Relaxed structures: Hg0.6875Zn0.1875Cd0.125S0.0625Te0.9375/Hg0.375Cd0.625S0.3125Te0.6875 on CdTe(110)

Each layer is strained to the substrate's lattice, and an alloy is one quasirandom cell.

Bulk Hg0.6875Zn0.1875Cd0.125S0.0625Te0.9375, strained in its (110) plane (2 Cd, 11 Hg, 1 S, 15 Te and 3 Zn atoms), relaxed in r2SCAN+rVV10:
32
Lattice="9.232 0 0 0 13.056 0 0 0 8.9208" pbc="T T T"
Te 6.932 4.769 1.012
Te 6.95 11.319 1.032
Hg 9.183 0.012 1.073
Te 2.311 4.93 1.108
Hg 9.197 6.524 1.056
Hg 4.66 6.563 1.051
Te 2.315 11.499 1.111
Hg 4.709 13.006 1.053
Te 4.585 1.577 3.356
Cd 6.941 3.148 3.37
Hg 2.25 3.203 3.353
Te 0.011 8.195 3.358
Te 4.557 8.24 3.367
Hg 6.909 9.79 3.44
Te 0.009 1.466 3.496
Hg 2.245 9.965 3.504
Te 2.32 4.937 5.593
Hg 4.673 6.517 5.604
Cd 9.211 6.505 5.605
S 2.184 11.566 5.617
Zn 0.2 12.876 5.621
Hg 4.503 12.94 5.62
Te 6.941 4.812 5.66
Te 7.045 11.492 5.687
Te 9.141 1.594 7.655
Hg 2.272 9.893 7.702
Te 4.704 1.721 7.782
Hg 2.254 3.182 7.813
Zn 6.949 3.191 7.756
Te 9.129 8.313 7.767
Te 4.709 8.366 7.756
Zn 6.945 9.841 7.754

A superlattice of the two layers (24 Cd, 34 Hg, 12 S, 52 Te and 6 Zn atoms), relaxed in r2SCAN:
128
Lattice="9.232 0 0 0 13.056 0 0 0 35.2128" pbc="T T T"
Hg 4.582 6.662 1.014
Te 2.329 4.917 1.095
Hg 0.015 6.534 1.065
Te 2.342 11.394 1.126
Hg 0.012 13.002 1.116
Hg 4.629 13.051 1.116
Te 6.891 4.934 1.179
Te 6.905 11.391 1.159
Te 4.586 1.621 3.402
Hg 2.25 3.238 3.392
Cd 6.954 3.176 3.434
Te 0.019 8.211 3.392
Te 4.559 8.293 3.357
Te 0.021 1.482 3.509
Hg 6.934 9.821 3.524
Hg 2.228 9.989 3.598
Te 2.321 4.967 5.633
Hg 4.679 6.539 5.57
Cd 9.209 6.533 5.642
Te 6.946 4.837 5.719
S 2.182 11.609 5.668
Zn 0.2 12.928 5.655
Hg 4.507 12.975 5.658
Te 7.051 11.527 5.759
Te 9.15 1.642 7.696
Hg 2.284 9.904 7.737
Te 4.711 1.754 7.827
Zn 6.952 3.233 7.82
Te 9.134 8.337 7.812
Te 4.718 8.376 7.759
Zn 6.948 9.867 7.814
Hg 2.267 3.227 7.875
Hg 9.199 0.04 10.017
Te 6.939 4.816 9.977
Hg 4.662 6.606 10.002
Hg 9.216 6.559 10.029
Te 6.959 11.349 10.001
Hg 4.713 13.027 10.006
Te 2.321 4.956 10.107
Te 2.323 11.517 10.059
Te 4.59 1.604 12.307
Cd 6.947 3.166 12.305
Te 0.014 8.225 12.338
Te 4.567 8.263 12.339
Te 0.015 1.494 12.441
Hg 2.257 3.235 12.374
Hg 6.913 9.824 12.405
Hg 2.254 9.988 12.449
S 2.188 11.626 14.542
Te 6.945 4.825 14.583
Te 2.331 4.969 14.611
Hg 4.694 6.546 14.589
Cd 9.21 6.517 14.574
Zn 0.203 12.936 14.584
Hg 4.511 13.023 14.601
Te 7.046 11.526 14.654
Te 9.175 1.667 16.627
Hg 2.265 9.921 16.551
Zn 6.954 3.241 16.707
Te 9.157 8.301 16.746
Zn 6.949 9.812 16.67
Te 4.69 1.783 16.79
Te 4.681 8.355 16.757
Hg 2.263 3.332 16.918
Te 6.948 4.912 18.797
S 2.316 5.056 18.94
Te 6.923 11.251 18.863
Cd 4.663 12.945 18.888
Hg 9.16 12.99 18.875
Hg 0.135 6.533 18.999
Hg 4.52 6.532 18.993
Te 2.297 11.402 18.961
Hg 2.316 3.37 20.93
S 0.045 8.187 21.049
Cd 6.934 9.408 21.041
Te 0.052 1.635 21.118
Te 4.567 1.631 21.086
Cd 6.917 3.199 21.051
S 4.577 8.19 21.102
Cd 2.306 9.568 21.15
Hg 9.219 6.581 23.128
Te 2.347 5.056 23.211
Te 6.855 5.051 23.18
S 2.342 11.25 23.188
Te 6.906 11.314 23.165
Cd 0.206 12.752 23.237
Cd 4.426 12.806 23.205
Cd 4.595 6.796 23.26
Cd 2.487 9.727 25.284
Te 0.046 1.631 25.362
Te 4.569 1.625 25.372
Cd 6.919 3.243 25.36
S 4.548 8.165 25.439
Te 0.024 8.256 25.394
Cd 6.7 9.573 25.385
Hg 2.309 3.388 25.508
S 2.327 5.048 27.563
Te 6.93 5.019 27.594
Hg 4.501 6.543 27.649
Hg 0.171 6.558 27.64
Te 2.324 11.311 27.619
Te 6.88 11.282 27.612
Hg 9.198 12.916 27.564
Cd 4.614 12.968 27.603
Hg 2.288 3.367 29.562
S 0.047 8.182 29.725
S 4.57 8.201 29.728
Cd 6.945 9.402 29.743
Te 0.043 1.616 29.795
Te 4.555 1.654 29.787
Cd 6.917 3.215 29.789
Cd 2.291 9.565 29.861
Te 2.343 5.064 31.835
Hg 9.221 6.601 31.814
Te 6.863 5.057 31.935
Cd 4.604 6.797 31.885
S 2.328 11.235 31.9
Te 6.9 11.292 31.874
Cd 0.185 12.73 31.922
Cd 4.428 12.762 31.859
Te 0.009 1.59 34.046
Te 4.605 1.581 34.014
Hg 2.313 3.249 34.021
Cd 2.473 9.742 34.033
Cd 6.917 3.243 34.105
S 4.572 8.214 34.055
Te 0 8.285 34.08
Cd 6.711 9.645 34.16
